Relaxed crystal structures

BaCuAu (P-6m2), relaxed in PBE:
{"group": "P-6m2", "cell": {"a": 4.603, "c": 4.434}, "sites": [["Ba", "1a", 0, 0, 0], ["Cu", "1d", "1/3", "2/3", 0.5], ["Au", "1f", "2/3", "1/3", 0.5]]}

Ba2CuAu (Amm2), relaxed in PBE:
{"group": "Amm2", "cell": {"a": 4.736, "b": 4.606, "c": 12.395}, "sites": [["Ba", "2a", 0, 0, 0.138], ["Cu", "2a", 0, 0, 0.4433], ["Ba", "2b", 0.5, 0, 0.8635], ["Au", "2b", 0.5, 0, 0.5627]]}

Ba3Cu2Au2 (Immm), relaxed in PBE:
{"group": "Immm", "cell": {"a": 4.534, "b": 20.54, "c": 4.625}, "sites": [["Ba", "2c", 0.5, 0.5, 0], ["Ba", "4g", 0, 0.1795, 0], ["Au", "4g", 0, 0.3685, 0], ["Cu", "4h", 0, 0.4396, 0.5]]}

Ba3Cu2Au2 (Immm), relaxed in PBE:
{"group": "Immm", "cell": {"a": 4.472, "b": 21.422, "c": 4.625}, "sites": [["Ba", "2c", 0.5, 0.5, 0], ["Ba", "4g", 0, 0.1798, 0], ["Cu", "4g", 0, 0.369, 0], ["Au", "4h", 0, 0.4322, 0.5]]}

Sr3Cu2Au2 (Immm), relaxed in PBE:
{"group": "Immm", "cell": {"a": 4.335, "b": 19.412, "c": 4.502}, "sites": [["Sr", "2c", 0.5, 0.5, 0], ["Sr", "4g", 0, 0.1832, 0], ["Au", "4g", 0, 0.3631, 0], ["Cu", "4h", 0, 0.4374, 0.5]]}

Cs2Cu5Au12 (R-3m), relaxed in PBE:
{"group": "R-3m", "cell": {"a": 9.81, "c": 13.532}, "sites": [["Cs", "6c", 0, 0, 0.3682], ["Cu", "6c", 0, 0, 0.0912], ["Cu", "9d", 0.5, 0, 0.5], ["Au", "18f", 0.2918, 0, 0], ["Au", "18h", 0.5227, 0.4773, 0.1491]]}

CsCu4Au4 (P4/mmm), relaxed in PBE:
{"group": "P4/mmm", "cell": {"a": 3.984, "c": 11.906}, "sites": [["Cs", "1a", 0, 0, 0], ["Au", "2h", 0.5, 0.5, 0.2022], ["Cu", "4i", 0, 0.5, 0.3425], ["Au", "1b", 0, 0, 0.5], ["Au", "1d", 0.5, 0.5, 0.5]]}

CsCu4Au6 (P4/mmm), relaxed in PBE:
{"group": "P4/mmm", "cell": {"a": 3.999, "c": 13.721}, "sites": [["Cs", "1a", 0, 0, 0], ["Au", "4i", 0, 0.5, 0.2296], ["Cu", "2g", 0, 0, 0.3639], ["Cu", "2h", 0.5, 0.5, 0.3634], ["Au", "2e", 0, 0.5, 0.5]]}

CsCu3Au6 (P-31m), relaxed in PBE:
{"group": "P-31m", "cell": {"a": 4.913, "c": 10.993}, "sites": [["Cs", "1a", 0, 0, 0], ["Au", "6k", 0.3349, 0, 0.303], ["Cu", "1b", 0, 0, 0.5], ["Cu", "2d", "1/3", "2/3", 0.5]]}

CsCu4Au6 (P-31m), relaxed in PBE:
{"group": "P-31m", "cell": {"a": 4.933, "c": 11.663}, "sites": [["Cs", "1a", 0, 0, 0], ["Au", "6k", 0.332, 0, 0.2854], ["Cu", "1b", 0, 0, 0.5], ["Cu", "3g", 0.5, 0, 0.5]]}

CsCu3Au6 (Cmmm), relaxed in PBE:
{"group": "Cmmm", "cell": {"a": 4.029, "b": 11.524, "c": 10.253}, "sites": [["Cs", "2a", 0, 0, 0], ["Cu", "2d", 0, 0, 0.5], ["Cu", "4j", 0, 0.3337, 0.5], ["Au", "4l", 0, 0.5, 0.3159], ["Au", "8n", 0, 0.1671, 0.3162]]}

KCu2Au4 (P4/mmm), relaxed in PBE:
{"group": "P4/mmm", "cell": {"a": 3.959, "c": 9.486}, "sites": [["K", "1a", 0, 0, 0], ["Au", "4i", 0, 0.5, 0.3027], ["Cu", "1b", 0, 0, 0.5], ["Cu", "1d", 0.5, 0.5, 0.5]]}

Cs2Cu6Au9 (P4/mmm), relaxed in PBE:
{"group": "P4/mmm", "cell": {"a": 4.043, "c": 21.824}, "sites": [["Au", "1c", 0.5, 0.5, 0], ["Cs", "2g", 0, 0, 0.1049], ["Au", "4i", 0, 0.5, 0.2493], ["Cu", "2g", 0, 0, 0.332], ["Cu", "2h", 0.5, 0.5, 0.3315], ["Au", "4i", 0, 0.5, 0.416], ["Cu", "1b", 0, 0, 0.5], ["Cu", "1d", 0.5, 0.5, 0.5]]}

Cs2Cu5Au13 (C2/m), relaxed in PBE:
{"group": "C2/m", "cell": {"a": 4.894, "b": 8.37, "c": 22.281, "beta": 90.16}, "sites": [["Cu", "2c", 0, 0, 0.5], ["Au", "4h", 0, 0.3266, 0.5], ["Au", "4i", 0.3035, 0, 0.5994], ["Cu", "8j", 0.3169, 0.3366, 0.6001], ["Au", "4i", 0.6484, 0, 0.7057], ["Au", "8j", 0.6402, 0.3304, 0.7065], ["Cs", "4i", 0.3198, 0, 0.8532], ["Au", "2a", 0, 0, 0], ["Au", "4g", 0, 0.3323, 0]]}

CsAu3 (P-62m), relaxed in PBE:
{"group": "P-62m", "cell": {"a": 4.857, "c": 6.46}, "sites": [["Cs", "1b", 0, 0, 0.5], ["Au", "3f", 0.3359, 0, 0]]}

Ba3Cu2Au2 (Imm2), relaxed in PBE:
{"group": "Imm2", "cell": {"a": 4.509, "b": 4.631, "c": 20.841}, "sites": [["Ba", "2b", 0, 0.5, 0], ["Ba", "2a", 0, 0, 0.1805], ["Ba", "2a", 0, 0, 0.8206], ["Au", "2a", 0, 0, 0.368], ["Cu", "2b", 0, 0.5, 0.4365], ["Au", "2b", 0, 0.5, 0.5636], ["Cu", "2a", 0, 0, 0.6308]]}
